Relaxed structures from a DFT study of interstitial C in YAl3N4 (Cm)

They can include metastable forms and reference structures, such as a clean host or a free molecule. Learned potentials proposed many of the starting structures, and made any amorphous part.

A periodic cell (Al27CN36Y9, net moment 2 μB), relaxed in HSE06:
73
Lattice="0 -9.8123 0 9.1326 0 5.0285 -8.6343 -4.9061 5.0669" pbc="T T T"
Y 0.079 -9.814 0.061
N -0.002 -8.119 1.347
N -0.001 -1.698 1.347
C 2.506 -9.814 1.41
N 0.083 -4.909 1.388
Al 1.653 -8.029 2.142
Al 1.792 -4.907 2.12
Al 1.654 -1.784 2.143
Al -1.432 -8.162 2.501
Al -1.396 -4.91 2.513
Al -1.431 -1.659 2.501
N -1.265 -9.816 3.449
N 4.681 -4.91 3.438
N 4.801 -8.178 3.47
N -1.334 -6.546 3.528
N -1.335 -3.274 3.528
N 4.801 -1.643 3.471
N -4.708 -6.578 3.854
N -4.707 -3.232 3.854
N -4.657 -9.811 3.965
N 1.201 -8.149 3.984
N 1.2 -4.905 3.985
N 1.201 -1.661 3.984
N 7.234 -0.001 3.987
Al -5.517 -4.906 4.227
Al -5.559 -11.435 4.445
Al -5.56 -8.189 4.446
Al 0.337 -9.812 4.477
Al 6.372 -8.148 4.54
Al 0.303 -6.535 4.537
Al 6.294 -4.907 4.468
Al 0.303 -3.277 4.537
Al 6.372 -1.666 4.541
Y 3.195 -8.2 4.965
Y 9.111 -6.504 5.016
Y 3.153 -4.908 5.025
Y 9.112 -3.312 5.016
Y 3.195 -1.618 4.964
Y -2.872 -13.154 5.13
Y -2.735 -9.815 5.065
Y -2.871 -6.474 5.128
N -4.84 -4.906 6.2
N 3.314 -9.815 6.343
N 3.346 -6.577 6.309
N 3.346 -3.241 6.31
N -2.594 -11.469 6.389
N -2.594 -8.16 6.389
N -2.216 -4.908 6.401
N 0.173 -13.031 6.542
N 0.056 -9.813 6.504
N 5.991 -8.186 6.51
N 0.173 -6.596 6.542
N 5.994 -4.908 6.491
N 5.992 -1.628 6.511
N -5.871 -11.441 6.563
N -5.87 -8.184 6.563
Al -0.881 -11.459 7.136
Al 5.013 -9.813 7.116
Al -0.881 -8.168 7.136
Al 5.04 -6.568 7.073
Al 5.041 -3.248 7.074
Al -0.615 -4.908 7.178
Al -4.045 -11.459 7.536
Al 1.837 -9.817 7.461
Al -4.045 -8.173 7.535
Al 1.897 -6.6 7.461
Al 1.897 -3.22 7.461
Al -3.488 -4.91 7.688
N 1.934 -4.91 8.381
N 1.972 -11.426 8.478
N 1.972 -8.207 8.478
N -1.431 -11.425 9.016
N -1.432 -8.2 9.015

A periodic cell (Al27CN36Y9, charge -1, net moment 1 μB), relaxed in HSE06:
73
Lattice="0 -9.8123 0 9.1326 0 5.0285 -8.6343 -4.9061 5.0669" pbc="T T T"
N -0.003 -8.122 1.359
N 0.076 -4.909 1.392
N -0.002 -1.695 1.359
Al 1.682 -8.102 2.125
Al 1.786 -4.907 2.128
Al 1.683 -1.711 2.124
Al -1.434 -8.164 2.506
Al -1.405 -4.91 2.52
Al -1.433 -1.656 2.505
N 4.679 -4.91 3.446
N -1.273 -9.816 3.461
N 4.817 -8.178 3.485
N -1.354 -6.545 3.533
N -1.353 -3.275 3.533
N 4.817 -1.643 3.484
N -4.737 -6.582 3.849
N -4.734 -3.228 3.85
N 1.197 -11.469 3.98
N -4.666 -9.811 3.967
N 7.279 -9.814 4.016
N 1.195 -8.154 3.98
N 1.191 -4.905 3.99
Al -5.574 -4.906 4.326
Al -5.565 -11.443 4.446
Al -5.566 -8.182 4.446
Al 0.333 -9.812 4.478
Al 6.39 -8.166 4.546
Al 0.291 -6.544 4.533
Al 6.296 -4.907 4.474
Al 0.291 -3.268 4.534
Al 6.391 -1.649 4.546
Y 3.192 -8.21 4.951
Y 9.115 -6.514 5.028
Y 3.144 -4.908 5.032
Y 9.115 -3.302 5.028
Y 3.192 -1.608 4.95
Y -2.907 -13.181 5.146
Y -2.747 -9.815 5.07
Y -2.908 -6.447 5.144
Y -8.468 -4.908 5.132
N -4.734 -4.905 6.199
N 3.309 -9.815 6.345
N 3.353 -6.593 6.289
C -6.125 -4.908 6.317
N 3.352 -3.225 6.291
N -2.603 -11.475 6.389
N -2.603 -8.154 6.388
N -2.166 -4.909 6.422
N 0.178 -13.008 6.529
N 0.047 -9.813 6.504
N 5.99 -8.188 6.519
N 0.18 -6.619 6.527
N 5.988 -4.907 6.494
N 5.991 -1.626 6.519
N -5.871 -11.445 6.574
N -5.871 -8.181 6.573
Al -0.886 -11.464 7.133
Al 5.009 -9.813 7.12
Al -0.885 -8.162 7.131
Al 5.03 -6.569 7.085
Al 5.03 -3.245 7.086
Al -0.566 -4.908 7.203
Al 1.901 -6.606 7.442
Al 1.9 -3.215 7.443
Al -4.047 -11.463 7.544
Al 1.829 -9.817 7.462
Al -4.046 -8.169 7.543
Al -3.508 -4.91 7.66
N 1.894 -4.91 8.286
N 1.963 -11.424 8.478
N 1.963 -8.209 8.477
N -1.427 -11.425 9.02
N -1.427 -8.2 9.019

A periodic cell (Al27CN36Y9, charge -2), relaxed in HSE06:
73
Lattice="0 -9.8123 0 9.1326 0 5.0285 -8.6343 -4.9061 5.0669" pbc="T T T"
N -0.031 -8.098 1.37
N 0.069 -4.908 1.395
N -0.028 -1.72 1.372
Al 1.7 -8.123 2.083
Al 1.785 -4.906 2.124
Al 1.703 -1.689 2.081
Al -1.448 -8.153 2.512
Al -1.412 -4.909 2.53
Al -1.448 -1.664 2.512
N -1.284 -9.815 3.462
N 4.827 -8.185 3.495
N -1.372 -6.538 3.544
N 4.678 -4.911 3.451
N -1.371 -3.279 3.543
N 4.826 -1.637 3.494
N -4.74 -13.025 3.83
N -4.743 -6.597 3.829
N -4.668 -9.811 3.961
N 7.329 -9.814 4.047
N 1.185 -8.152 3.967
N 1.182 -4.904 3.989
N 1.189 -1.659 3.967
Al -5.566 -11.443 4.446
Al -5.567 -8.182 4.447
Al -5.547 -4.905 4.381
Al 0.331 -9.812 4.462
Al 6.404 -8.186 4.545
Al 0.279 -6.547 4.532
Al 6.293 -4.907 4.475
Al 0.28 -3.264 4.532
Al 6.404 -1.629 4.545
Y 3.182 -8.21 4.932
Y 3.184 -1.608 4.933
Y 9.112 -6.514 5.03
Y 3.135 -4.909 5.027
Y 9.112 -3.301 5.029
Y -2.753 -9.816 5.073
Y -2.939 -13.197 5.176
Y -2.942 -6.433 5.175
Y -8.399 -4.91 5.181
N -4.657 -4.906 6.136
N 3.302 -9.815 6.334
N 3.352 -6.597 6.274
C -6.153 -4.904 6.328
N 3.351 -3.221 6.276
N -2.602 -11.47 6.396
N -2.6 -8.161 6.394
N -2.135 -4.91 6.446
N 0.191 -13.002 6.534
N 0.048 -9.814 6.503
N 5.983 -8.192 6.521
N 0.194 -6.626 6.533
N 5.985 -4.907 6.49
N 5.983 -1.622 6.52
N -5.865 -11.427 6.569
N -5.863 -8.197 6.569
Al -0.883 -11.467 7.133
Al 5.001 -9.813 7.115
Al -0.882 -8.16 7.132
Al 5.025 -6.574 7.081
Al 5.026 -3.24 7.082
Al -0.545 -4.908 7.236
Al 1.916 -6.604 7.45
Al 1.914 -3.218 7.449
Al -4.047 -11.471 7.547
Al 1.827 -9.818 7.458
Al -4.045 -8.163 7.546
Al -3.56 -4.91 7.605
N 1.903 -4.911 8.287
N 1.963 -11.421 8.476
N 1.963 -8.215 8.476
N -1.428 -11.425 9.021
N -1.429 -8.2 9.02

A periodic cell (Al27CN36Y9, charge +4), relaxed in DD-RSH-CAM:
73
Lattice="0 -9.8123 0 9.1326 0 5.0285 -8.6343 -4.9061 5.0669" pbc="T T T"
N 0.093 -4.97 1.301
N 0.158 -1.698 1.317
N 0.188 -8.243 1.353
N 2.773 -6.641 1.535
N 2.606 -3.4 1.519
Al 1.85 -8.282 2.126
Al 1.646 -5.203 2.212
Al 1.779 -1.563 2.151
Al -1.248 -8.18 2.487
Al -1.328 -4.907 2.474
Al -1.273 -1.681 2.473
N -1.297 -9.848 3.446
N -1.253 -6.549 3.448
N -1.192 -3.29 3.448
N 4.676 -8.228 3.458
N 4.773 -4.97 3.492
N 4.751 -1.657 3.528
N -4.593 -6.569 3.775
N -4.642 -13.056 3.956
N 1.247 -8.232 3.987
N 1.276 -4.975 4.008
N 1.331 -1.649 3.988
Al 6.348 -8.18 4.347
Al -5.52 -4.971 4.364
Al 0.347 -9.86 4.47
Al 0.336 -6.573 4.489
Al 6.361 -5.011 4.515
Al 0.406 -3.295 4.488
Al 6.396 -1.582 4.471
Al -5.697 -11.65 4.642
N -5.139 -9.456 4.627
Y -2.841 -9.833 5.029
Y 3.172 -8.198 5.048
Y 9.063 -6.636 5.026
Y 3.24 -4.901 5.041
Y -2.696 -3.315 5.046
Y 3.247 -11.314 5.132
Y -2.771 -6.603 5.053
Y -8.577 -4.941 5.051
C -5.556 -8.843 5.618
N -2.606 -11.444 6.348
N -2.422 -8.269 6.341
N 3.353 -3.201 6.331
N 6.165 -8.098 6.416
N 3.38 -6.61 6.432
N 0.047 -6.507 6.435
N -2.609 -4.957 6.388
N 6.109 -1.647 6.446
N 0.158 -9.897 6.456
N -5.814 -4.999 6.519
N 6.061 -4.842 6.464
N 0.078 -3.283 6.486
Al 5.436 -9.767 6.714
N 3.602 -9.602 6.789
Al 5.215 -6.427 7.023
Al -0.885 -11.472 7.08
Al -0.7 -8.211 7.051
Al -0.902 -4.905 7.103
Al 5.054 -3.233 7.105
Al 1.702 -6.424 7.359
Al 1.844 -3.261 7.449
Al -4.018 -11.487 7.543
Al 1.774 -9.881 7.514
Al -4.056 -4.963 7.51
Al -3.295 -8.219 7.92
Al 3.554 -8.048 8.128
N 1.727 -8.122 8.232
N 1.992 -4.889 8.408
N 1.976 -11.464 8.509
N -1.421 -11.476 8.942
N -1.524 -8.199 8.927
N -1.376 -4.899 8.995
Y 0.477 -8.225 10.056

A periodic cell (Al27CN36Y9, charge +3, net moment 1 μB), relaxed in DD-RSH-CAM:
73
Lattice="0 -9.8123 0 9.1326 0 5.0285 -8.6343 -4.9061 5.0669" pbc="T T T"
N 0.013 -8.324 1.311
N 0.157 -4.983 1.347
N 2.39 -6.739 1.387
N 0.22 -1.732 1.391
N 2.801 -0.078 1.565
Al 1.661 -8.379 2.135
Al 1.847 -4.96 2.13
Al 1.9 -1.73 2.141
Al -1.355 -8.201 2.504
Al -1.273 -4.962 2.489
Al -1.242 -1.632 2.486
Al 5.257 -6.52 2.925
Al -5.541 -11.47 3.347
N -1.294 -3.303 3.442
N -1.255 -9.849 3.491
N 4.851 -8.226 3.53
N -1.203 -6.567 3.48
N 4.716 -1.677 3.453
N 4.802 -4.858 3.632
N -4.603 -9.835 3.759
N 1.257 -8.228 3.963
N -4.609 -6.466 3.977
N 1.366 -4.937 3.991
N 1.312 -1.697 4.013
Al -5.471 -8.198 4.401
Al 0.401 -3.32 4.431
Al 6.384 -1.634 4.366
Al 0.374 -9.839 4.475
Al 6.431 -8.27 4.526
Al 0.416 -6.566 4.483
Al 6.47 -4.827 4.494
N -5.029 -12.754 4.673
Al -5.582 -4.892 4.655
Y 3.225 -8.078 4.956
Y 9.123 -0.149 5.029
Y -8.449 -11.545 5.118
Y 3.241 -11.426 5.09
Y -2.766 -9.935 5.098
Y -8.524 -8.238 5.084
Y -2.694 -6.566 5.083
Y -2.648 -12.995 5.182
Y 3.26 -4.73 5.17
C -5.085 -11.937 5.844
N -3.929 -11.461 6.25
N 3.406 -9.745 6.309
N 3.389 -6.441 6.338
N 0.148 -9.722 6.439
N -2.567 -8.273 6.391
N -2.56 -4.874 6.391
N 0.204 -3.372 6.444
N 6.18 -1.554 6.405
N -5.775 -8.287 6.528
N 6.079 -8.104 6.484
N 0.118 -6.547 6.504
N 6.155 -4.912 6.453
Al 5.481 -3.225 6.81
N 3.643 -3.04 6.832
Al 5.171 -9.69 7.008
Al -0.846 -8.169 7.113
Al 5.085 -6.491 7.128
Al -0.833 -4.946 7.113
Al -0.288 -11.432 7.187
Al 1.849 -9.619 7.339
Al -4.027 -8.235 7.522
Al 1.912 -6.508 7.481
Al 1.844 -3.374 7.495
Al -4.011 -4.92 7.558
N 1.691 -11.383 8.125
N 2.049 -8.127 8.444
N 2.028 -4.896 8.525
N -1.464 -11.443 8.805
N -1.311 -8.147 9.002
N -1.366 -4.935 8.962

A periodic cell (Al27CN36Y9, charge +2), relaxed in DD-RSH-CAM:
73
Lattice="0 -9.8123 0 9.1326 0 5.0285 -8.6343 -4.9061 5.0669" pbc="T T T"
Y 0.034 -6.559 0.025
Y 0.02 -3.183 0.117
Y 0.02 -0.13 0.116
N 0.156 -8.266 1.33
N 0.156 -4.857 1.333
N 0.265 -1.655 1.823
Al 2.89 -1.655 1.912
Al 1.887 -8.202 2.067
Al 1.887 -4.921 2.068
Al -1.369 -8.197 2.446
Al -1.371 -4.935 2.447
Al -1.503 -11.473 2.637
C 1.144 -1.653 2.816
N 4.519 -1.659 3.288
N -1.188 -6.566 3.406
N -1.343 -9.777 3.503
N 4.756 -8.171 3.472
N 4.757 -4.959 3.472
N -1.343 -3.356 3.503
N -4.681 -9.856 3.866
N -4.681 -3.263 3.867
N 1.284 -8.232 3.951
N -4.604 -6.561 3.97
N 1.284 -4.889 3.952
N 7.218 -3.257 4
N 7.219 -0.051 4
N 0.824 -11.468 4.136
Al -5.556 -11.466 4.402
Al -5.503 -8.226 4.387
Al 0.416 -6.561 4.441
Al -5.5 -4.896 4.388
Al 6.357 -8.177 4.505
Al 6.357 -4.944 4.505
Al 6.292 -1.654 4.477
Al 0.211 -9.692 4.608
Al 0.212 -3.429 4.609
Y 2.969 -11.469 4.961
Y 3.22 -8.186 5.049
Y 3.221 -4.939 5.049
Y -2.85 -13.127 5.095
Y -2.85 -9.811 5.096
Y -2.648 -6.56 5.059
N 3.316 -9.883 6.313
N 3.315 -3.244 6.314
N -2.563 -11.469 6.39
N -5.577 -8.32 6.391
N -2.462 -8.19 6.409
N 3.34 -6.564 6.417
N -2.46 -4.935 6.41
N -5.576 -4.804 6.39
N -5.815 -11.467 6.534
N 6.008 -8.195 6.488
N 0.141 -6.562 6.516
N 6.008 -4.929 6.487
N 6.039 -1.657 6.484
N 0.107 -9.811 6.567
N 0.107 -3.311 6.567
Al 5.028 -9.844 7.072
Al 5.059 -6.562 7.125
Al 5.028 -3.28 7.073
Al -0.868 -11.467 7.16
Al -0.8 -8.182 7.186
Al -0.799 -4.941 7.186
Al -3.864 -14.627 7.535
Al -4.012 -11.471 7.535
Al 1.872 -9.835 7.509
Al -3.867 -8.316 7.535
Al 1.858 -6.565 7.51
Al 1.873 -3.296 7.51
N 1.959 -11.472 8.473
N 1.943 -8.2 8.537
N 1.946 -4.931 8.538
N -1.384 -11.467 9.037

A periodic cell (Al27CN36Y9, charge +1, net moment 1 μB), relaxed in DD-RSH-CAM:
73
Lattice="0 -9.8123 0 9.1326 0 5.0285 -8.6343 -4.9061 5.0669" pbc="T T T"
N 0.079 -8.171 1.337
N 0.081 -1.645 1.335
N 0.141 -4.908 1.378
C 2.48 -9.823 1.877
Al 1.837 -4.909 2.131
Al 1.659 -7.958 2.253
Al 1.659 -1.864 2.253
Al -1.359 -8.174 2.499
Al -1.351 -4.907 2.481
Al -1.358 -1.639 2.497
N 4.737 -4.908 3.443
N -1.24 -9.813 3.468
N 4.854 -8.153 3.509
N -1.271 -6.534 3.486
N -1.269 -3.279 3.486
N 4.854 -1.661 3.505
N -4.622 -6.564 3.829
N -4.617 -3.24 3.818
N -4.639 -9.81 3.946
Al -5.5 -4.9 3.97
N 1.247 -4.906 4.002
N 1.184 -11.502 4.058
N 1.182 -8.122 4.06
Al -5.523 -11.456 4.39
Al -5.524 -8.169 4.394
Al 0.342 -9.813 4.519
Al 0.327 -6.516 4.54
Al 6.345 -4.907 4.467
Al 0.328 -3.297 4.54
Al 6.401 -8.071 4.592
Al 6.402 -1.74 4.589
Y 3.209 -8.2 4.96
Y -8.569 -4.907 5.047
Y 3.21 -4.907 5.022
Y 3.211 -1.613 4.958
Y -2.787 -13.106 5.071
Y -8.582 -11.422 5.067
Y -2.73 -9.815 5.069
Y -8.583 -8.207 5.066
Y -2.785 -6.522 5.073
N -5.81 -4.86 5.778
N 3.355 -9.814 6.334
N 3.371 -6.582 6.31
N 3.371 -3.231 6.308
N -2.573 -11.464 6.394
N -2.572 -8.166 6.394
N -2.39 -4.907 6.381
N 0.08 -9.813 6.53
N 6.053 -8.185 6.515
N 0.115 -6.57 6.526
N 6.026 -4.906 6.468
N 0.116 -3.244 6.524
N 6.055 -1.626 6.511
N -5.844 -11.446 6.601
N -5.843 -8.184 6.598
Al 5.088 -6.576 7.046
Al 5.09 -3.233 7.041
Al -0.87 -11.445 7.146
Al 5.053 -9.812 7.103
Al -0.87 -8.181 7.146
Al -0.69 -4.907 7.094
Al 1.868 -6.595 7.402
Al 1.867 -3.218 7.399
Al -4.01 -11.456 7.544
Al 1.876 -9.813 7.455
Al -4.009 -8.174 7.544
Al -3.205 -4.906 7.968
N 1.918 -4.905 8.289
N 1.998 -11.444 8.448
N 1.998 -8.183 8.449
N -1.365 -11.416 9.034
N -1.365 -8.209 9.033
N -1.471 -4.906 9.001

A periodic cell (Al27CN36Y9, net moment 2 μB), relaxed in DD-RSH-CAM:
73
Lattice="0 -9.8123 0 9.1326 0 5.0285 -8.6343 -4.9061 5.0669" pbc="T T T"
Y 0.078 -9.815 0.06
N -0.003 -8.118 1.346
N -0.002 -1.699 1.346
C 2.502 -9.813 1.417
N 0.083 -4.909 1.385
Al 1.648 -8.025 2.143
Al 1.787 -4.906 2.12
Al 1.649 -1.788 2.143
Al -1.428 -8.162 2.5
Al -1.391 -4.91 2.512
Al -1.427 -1.659 2.499
N -1.264 -9.816 3.45
N 4.687 -4.91 3.44
N 4.804 -8.178 3.472
N -1.328 -6.546 3.527
N -1.328 -3.275 3.527
N 4.804 -1.643 3.473
N -4.704 -6.576 3.856
N -4.703 -3.235 3.856
N -4.657 -9.811 3.962
N 7.23 -9.813 3.985
N 1.201 -8.148 3.984
N 1.203 -4.905 3.986
N 1.202 -1.662 3.984
Al -5.515 -4.906 4.227
Al -5.559 -11.436 4.438
Al -5.56 -8.188 4.439
Al 0.337 -9.812 4.473
Al 6.37 -8.147 4.538
Al 0.306 -6.535 4.535
Al 6.297 -4.906 4.466
Al 0.305 -3.277 4.535
Al 6.371 -1.666 4.539
Y 3.195 -8.2 4.965
Y 3.156 -4.908 5.024
Y 3.195 -1.618 4.965
Y -2.865 -13.153 5.126
Y -2.736 -9.815 5.065
Y -2.865 -6.476 5.125
N -4.848 -4.906 6.208
N 3.315 -9.815 6.341
N 3.343 -6.576 6.31
N 3.343 -3.241 6.311
N -2.594 -11.469 6.388
N -2.595 -8.16 6.388
N -2.228 -4.908 6.402
N 0.057 -9.813 6.506
N 5.991 -8.184 6.512
N 0.169 -6.592 6.545
N 5.992 -4.908 6.494
N 0.169 -3.222 6.545
N 5.991 -1.63 6.513
N -5.874 -11.439 6.569
N -5.874 -8.186 6.569
Al -0.883 -11.458 7.137
Al 5.011 -9.813 7.114
Al -0.883 -8.168 7.136
Al 5.036 -6.568 7.074
Al 5.036 -3.247 7.074
Al -0.628 -4.908 7.172
Al -4.04 -11.458 7.537
Al 1.842 -9.817 7.462
Al -4.04 -8.175 7.537
Al 1.895 -6.597 7.46
Al 1.895 -3.223 7.46
Al -3.492 -4.91 7.691
N 1.94 -4.91 8.384
N 1.975 -11.428 8.475
N 1.975 -8.205 8.475
N -1.43 -11.426 9.017
N -1.431 -8.199 9.016
Y 0.478 -11.41 10.082
Y 0.479 -8.218 10.082

A periodic cell (Al27CN36Y9, charge -1, net moment 1 μB), relaxed in DD-RSH-CAM:
73
Lattice="0 -9.8123 0 9.1326 0 5.0285 -8.6343 -4.9061 5.0669" pbc="T T T"
N -0.004 -8.12 1.359
N 0.075 -4.909 1.389
N -0.003 -1.697 1.359
Al 1.677 -8.097 2.126
Al 1.782 -4.907 2.128
Al 1.678 -1.716 2.126
Al -1.43 -8.164 2.505
Al -1.401 -4.91 2.519
Al -1.43 -1.657 2.504
N 4.686 -4.91 3.449
N -1.272 -9.816 3.461
N 4.818 -8.178 3.486
N -1.348 -6.544 3.533
N -1.347 -3.275 3.533
N 4.819 -1.642 3.485
N -4.733 -6.581 3.851
N -4.73 -3.229 3.852
N 1.197 -11.47 3.981
N -4.666 -9.811 3.964
N 7.275 -9.813 4.015
N 1.195 -8.153 3.981
N 1.193 -4.905 3.991
Al -5.573 -4.906 4.329
Al -5.565 -11.443 4.438
Al -5.566 -8.182 4.438
Al 0.333 -9.812 4.474
Al 6.388 -8.165 4.544
Al 0.293 -6.543 4.532
Al 6.298 -4.907 4.473
Al 0.294 -3.268 4.533
Al 6.389 -1.649 4.544
Y 3.192 -8.21 4.951
Y 9.116 -6.515 5.027
Y 3.147 -4.908 5.032
Y 9.116 -3.301 5.027
Y 3.193 -1.608 4.951
Y -2.748 -9.815 5.07
Y -2.902 -6.448 5.141
Y -8.467 -4.908 5.134
Y -2.901 -3.369 5.143
N -4.739 -4.905 6.204
N 3.31 -9.816 6.343
N 3.35 -6.592 6.29
C -6.126 -4.907 6.322
N 3.349 -3.226 6.292
N -2.603 -11.475 6.388
N -2.603 -8.154 6.387
N -2.178 -4.909 6.424
N 0.174 -13.012 6.531
N 0.048 -9.813 6.506
N 5.989 -8.186 6.521
N 0.176 -6.614 6.53
N 5.987 -4.907 6.497
N 5.99 -1.629 6.522
N -5.874 -11.442 6.579
N -5.873 -8.184 6.579
Al -0.888 -11.464 7.132
Al 5.008 -9.813 7.117
Al -0.887 -8.163 7.131
Al 5.024 -6.569 7.086
Al 5.025 -3.246 7.086
Al -0.58 -4.907 7.198
Al 1.899 -6.601 7.442
Al 1.898 -3.22 7.442
Al -4.041 -11.462 7.545
Al 1.834 -9.817 7.462
Al -4.04 -8.17 7.544
Al -3.513 -4.91 7.661
N 1.901 -4.91 8.291
N 1.966 -11.426 8.474
N 1.966 -8.208 8.474
N -1.426 -11.426 9.021
N -1.426 -8.2 9.019

A periodic cell (Al27CN36Y9, charge -2), relaxed in DD-RSH-CAM:
73
Lattice="0 -9.8123 0 9.1326 0 5.0285 -8.6343 -4.9061 5.0669" pbc="T T T"
N -0.029 -8.098 1.37
N 0.068 -4.908 1.392
N -0.028 -1.72 1.372
Al 1.696 -8.117 2.087
Al 1.781 -4.906 2.125
Al 1.698 -1.694 2.085
Al -1.444 -8.153 2.51
Al -1.407 -4.909 2.53
Al -1.444 -1.665 2.51
N -1.283 -9.815 3.462
N 4.827 -8.185 3.495
N -1.366 -6.538 3.544
N 4.684 -4.911 3.454
N -1.366 -3.279 3.543
N 4.827 -1.637 3.493
N -4.737 -13.025 3.83
N -4.74 -6.597 3.829
N -4.668 -9.81 3.958
N 7.326 -9.814 4.046
N 1.185 -8.151 3.971
N 1.184 -4.904 3.99
N 1.189 -1.659 3.97
Al -5.566 -11.442 4.437
Al -5.567 -8.182 4.438
Al -5.542 -4.905 4.383
Al 0.33 -9.812 4.459
Al 6.401 -8.185 4.542
Al 0.28 -6.547 4.532
Al 6.296 -4.906 4.474
Al 0.281 -3.264 4.532
Al 6.401 -1.628 4.541
Y 3.183 -8.209 4.934
Y 3.184 -1.609 4.934
Y 9.112 -6.515 5.029
Y 3.138 -4.91 5.027
Y 9.113 -3.3 5.028
Y -2.753 -9.816 5.072
Y -2.937 -13.197 5.175
Y -2.94 -6.433 5.174
Y -8.398 -4.91 5.182
N -4.656 -4.905 6.134
N 3.302 -9.815 6.333
N 3.349 -6.596 6.276
C -6.149 -4.904 6.332
N 3.348 -3.222 6.278
N -2.602 -11.47 6.395
N -2.601 -8.161 6.393
N -2.145 -4.91 6.448
N 0.188 -13.005 6.538
N 0.047 -9.814 6.506
N 5.982 -8.19 6.522
N 0.191 -6.622 6.536
N 5.983 -4.907 6.492
N 5.982 -1.624 6.521
N -5.867 -11.424 6.574
N -5.865 -8.2 6.574
Al -0.885 -11.467 7.133
Al 5 -9.813 7.113
Al -0.884 -8.16 7.132
Al 5.02 -6.574 7.081
Al 5.021 -3.24 7.082
Al -0.559 -4.908 7.231
Al 1.914 -6.599 7.45
Al 1.912 -3.223 7.449
Al -4.04 -11.469 7.549
Al 1.832 -9.818 7.458
Al -4.039 -8.165 7.548
Al -3.568 -4.91 7.6
N 1.911 -4.911 8.292
N 1.965 -11.423 8.474
N 1.965 -8.213 8.473
N -1.427 -11.425 9.022
N -1.428 -8.199 9.02
